Relaxed structures from a DFT study of Mg on Hf's site in a stack of monoclinic HfO2(010) between TiN(001) electrodes with 3.7 more O per nm²

They can include metastable forms and reference structures, such as a clean host or a free molecule. Learned potentials proposed many of the starting structures, and made any amorphous part.

A periodic cell (Hf55MgN60O120Ti60), relaxed in r2SCAN:
296
Lattice="10.59 0 0 3.6134 10.0883 0 -0.6001 1.0899 30.2853" pbc="T T T"
N 8.736 0.343 0.05
N 4.658 1.201 0.105
N 11.125 2.054 0.098
N 7.008 2.879 0.105
N 2.919 3.74 0.07
N 9.379 4.531 0.121
N 11.778 6.209 0.079
N 7.644 7.08 0.093
N 3.508 7.96 0.064
N 10.001 8.737 0.138
N 5.9 9.652 0.091
N 5.289 5.426 0.154
N 6.706 0.775 2.118
N 2.592 1.625 2.106
N 9.071 2.453 2.11
N 4.957 3.296 2.117
N 11.444 4.137 2.109
N 7.327 4.979 2.144
N 3.222 5.834 2.108
N 9.694 6.642 2.118
N 5.585 7.526 2.097
N 12.055 8.332 2.105
N 7.954 9.183 2.139
N 3.832 10.033 2.091
Ti 8.762 0.346 2.163
Ti 4.653 1.182 2.185
Ti 11.123 2.044 2.162
Ti 7.014 2.887 2.189
Ti 2.899 3.73 2.174
Ti 9.384 4.543 2.187
Ti 5.285 5.414 2.193
Ti 11.755 6.223 2.184
Ti 7.639 7.083 2.189
Ti 3.522 7.949 2.171
Ti 9.999 8.749 2.192
Ti 5.893 9.621 2.173
Ti 4.956 3.29 4.245
Ti 3.219 5.827 4.245
Ti 5.58 7.513 4.223
Ti 12.053 8.345 4.242
Ti 3.832 10.029 4.248
N 8.761 0.35 4.273
Ti 6.709 0.765 4.267
N 4.648 1.192 4.271
Ti 2.586 1.619 4.264
N 11.125 2.034 4.268
Ti 9.077 2.443 4.252
N 7.018 2.87 4.279
N 2.904 3.721 4.258
Ti 11.443 4.132 4.274
N 9.383 4.548 4.274
Ti 7.327 4.966 4.294
N 5.271 5.401 4.272
N 11.748 6.238 4.268
Ti 9.687 6.651 4.263
N 7.634 7.076 4.27
N 3.523 7.928 4.265
N 10.004 8.755 4.281
Ti 7.951 9.182 4.289
N 5.89 9.604 4.266
Ti 2.902 3.725 6.338
Ti 5.27 5.406 6.345
Ti 11.747 6.254 6.345
Ti 8.775 0.339 6.382
N 6.709 0.759 6.432
Ti 4.641 1.197 6.357
N 2.587 1.608 6.418
Ti 0.53 2.034 6.369
N 9.077 2.442 6.425
Ti 7.023 2.847 6.367
N 4.957 3.288 6.388
N 11.442 4.143 6.416
Ti 9.39 4.528 6.358
N 7.324 4.953 6.43
N 3.212 5.831 6.383
N 9.682 6.647 6.417
Ti 7.607 7.072 6.361
N 5.574 7.499 6.358
Ti 3.53 7.934 6.36
N 12.055 8.34 6.406
Ti 10.011 8.75 6.37
N 7.946 9.177 6.427
Ti 5.879 9.577 6.357
N 3.838 10.021 6.402
N 8.772 0.333 8.44
N 4.638 1.184 8.427
N 7.023 2.824 8.444
N 2.907 3.73 8.388
N 5.275 5.379 8.422
N 11.711 6.271 8.433
N 7.609 7.056 8.39
N 3.517 7.95 8.404
N 5.89 9.6 8.445
N 0.554 2.04 8.46
N 9.404 4.522 8.462
N 9.993 8.74 8.469
Ti 6.743 0.809 8.615
Ti 2.558 1.581 8.568
Ti 4.866 3.297 8.642
Ti 11.484 4.218 8.628
Ti 7.29 4.888 8.581
Ti 3.252 5.867 8.601
Ti 9.627 6.604 8.583
Ti 7.96 9.219 8.572
Ti 9.17 2.457 8.722
Ti 3.822 9.931 8.733
Ti 5.651 7.477 8.812
Ti 11.989 8.31 8.756
O 3.2 6.12 10.347
O 4.825 3.207 10.434
O 2.384 1.512 10.539
O 11.752 4.235 10.509
O 7.314 4.498 10.485
O 9.254 6.658 10.456
O 5.754 7.545 10.507
O 8.156 9.34 10.52
O 7 0.891 10.576
O 9.425 2.247 10.592
O 11.722 8.521 10.604
O 3.64 9.873 10.572
Hf 6.429 2.732 11.448
Hf 0.806 2.506 11.499
Hf 9.783 8.377 11.46
Mg 4.389 8.206 11.747
Hf 12.477 10.439 11.685
Hf 3.513 0.429 11.914
Hf 2.615 5.347 12.043
Hf 8.059 5.644 11.973
O 5.075 1.535 12.571
O 10.261 1.479 12.825
O 4.133 6.539 12.753
O 9.549 6.836 12.829
O 5.755 9.267 12.911
O 11.008 9.29 12.93
O 7.674 1.732 13.004
O 1.151 4.005 13.003
O 6.535 4.136 12.957
O 9.094 4.319 13.034
O 3.005 9.113 13.024
O 8.391 9.179 13.05
O 2.274 1.681 13.089
O 3.774 4.091 13.102
O 6.872 6.643 13.205
O 12.15 6.576 13.211
Hf 5.226 5.455 13.973
Hf 10.555 5.488 14.029
Hf 9.752 10.542 14.033
Hf 4.418 10.448 14.066
Hf 2.576 3.205 14.518
Hf 7.919 3.263 14.457
Hf 7.058 8.248 14.46
Hf 12.355 8.247 14.452
O 6.239 2.148 15.155
O 5.379 7.166 15.183
O 10.701 7.162 15.239
O 0.94 2.063 15.257
O 9.346 4.572 15.547
O 3.191 9.598 15.549
O 8.505 9.637 15.528
O 11.142 9.653 15.54
O 1.382 4.585 15.578
O 4.046 4.577 15.568
O 6.706 4.586 15.583
O 5.853 9.62 15.57
O 3.599 2.075 15.853
O 8.853 2.099 15.859
O 2.726 7.143 15.88
O 8.017 7.161 15.889
Hf 5.268 3.197 16.605
Hf 10.544 3.174 16.619
Hf 4.419 8.204 16.615
Hf 9.71 8.236 16.61
Hf 7.122 10.493 17.048
Hf 2.659 5.452 17.053
Hf 7.953 5.458 17.056
Hf 12.403 10.499 17.05
O 5.208 1.477 17.748
O 10.471 1.475 17.775
O 4.357 6.513 17.769
O 9.65 6.524 17.765
O 1.221 4.057 18.099
O 6.517 4.063 18.105
O 5.678 9.1 18.095
O 10.975 9.114 18.084
O 3.869 4.051 18.168
O 9.158 4.062 18.171
O 3.024 9.101 18.166
O 8.322 9.108 18.164
O 2.551 1.47 18.494
O 7.844 1.478 18.504
O 7.005 6.513 18.509
O 12.301 6.511 18.51
Hf 5.296 5.437 19.206
Hf 10.588 5.444 19.201
Hf 4.453 10.482 19.195
Hf 9.752 10.495 19.199
Hf 2.592 3.18 19.63
Hf 7.888 3.189 19.641
Hf 7.048 8.231 19.629
Hf 12.343 8.226 19.635
O 0.891 2.102 20.346
O 5.345 7.149 20.345
O 10.633 7.155 20.34
O 6.179 2.112 20.351
O 4.022 4.567 20.681
O 9.321 4.571 20.69
O 3.185 9.611 20.678
O 5.824 9.606 20.743
O 8.475 9.619 20.674
O 11.122 9.612 20.747
O 1.369 4.555 20.758
O 6.667 4.564 20.772
O 3.528 2.112 21.09
O 8.848 2.112 21.073
O 2.697 7.146 21.078
O 7.992 7.156 21.081
Hf 5.226 3.181 21.793
Hf 10.535 3.167 21.785
Hf 4.388 8.212 21.774
Hf 9.688 8.219 21.782
Hf 2.629 5.429 22.221
Hf 7.934 5.465 22.229
Hf 7.078 10.48 22.213
Hf 12.388 10.499 22.218
O -0.122 1.483 22.984
O 5.133 1.508 22.981
O 4.313 6.515 22.969
O 9.615 6.533 22.979
O 1.207 4.016 23.297
O 3.834 4.035 23.306
O 6.486 4.052 23.317
O 9.162 4.081 23.329
O 2.994 9.098 23.293
O 5.642 9.069 23.261
O 8.293 9.104 23.267
O 10.958 9.089 23.27
O 7.795 1.524 23.59
O 1.625 6.511 23.595
O 6.95 6.516 23.643
O 2.492 1.421 23.682
Hf 9.766 10.479 24.321
Hf 5.276 5.439 24.369
Hf 10.596 5.419 24.382
Hf 4.418 10.402 24.378
Hf 2.615 3.108 24.802
Hf 7.927 3.218 24.795
Hf 7.095 8.238 24.815
Hf 12.37 8.187 24.801
O 10.767 7.115 25.648
O 6.412 1.953 25.697
O 5.485 7.018 25.65
O 8.577 9.537 25.734
O 1.052 1.822 25.834
O 4 4.469 25.779
O 3.242 9.335 25.802
O 11.196 9.694 25.84
O 1.353 4.346 25.897
O 9.367 4.574 25.869
O 5.809 9.521 25.855
O 9.038 2.097 26.038
O 2.78 6.802 25.984
O 8.204 7.087 26.029
O 6.695 4.457 26.053
O 3.656 2.031 26.288
Hf 9.771 8.365 26.831
Hf 5.225 3.146 26.943
Hf 4.251 7.991 26.857
Hf 10.502 3.142 27.19
Hf 7.952 1.051 27.401
Hf 2.544 5.258 27.38
Hf 8.125 5.582 27.353
Hf 5.942 10.878 27.39
O 9.884 1.262 28.242
O 11.191 5.045 28.221
O 6.329 2.013 28.281
O 1.718 2.591 28.264
O 8.706 3.753 28.271
O 4.145 4.276 28.316
O 5.031 9.101 28.335
O 11.084 9.356 28.297
O 6.52 6.009 28.374
O 3.065 6.965 28.366
O 9.113 7.233 28.364
O 7.532 10.329 28.378
Ti 10.939 5.247 30.117
Ti 1.957 2.659 30.242
Ti 8.498 3.626 30.238
Ti 6.619 6.09 30.186
Ti 5.022 8.689 30.246
Ti 11.401 9.358 30.235
Ti 7.458 10.261 30.184
Ti 3.146 11.108 30.156
Ti 6.137 1.913 30.271
Ti 4.335 4.347 30.277
Ti 2.683 6.986 30.264
Ti 9.061 7.657 30.259
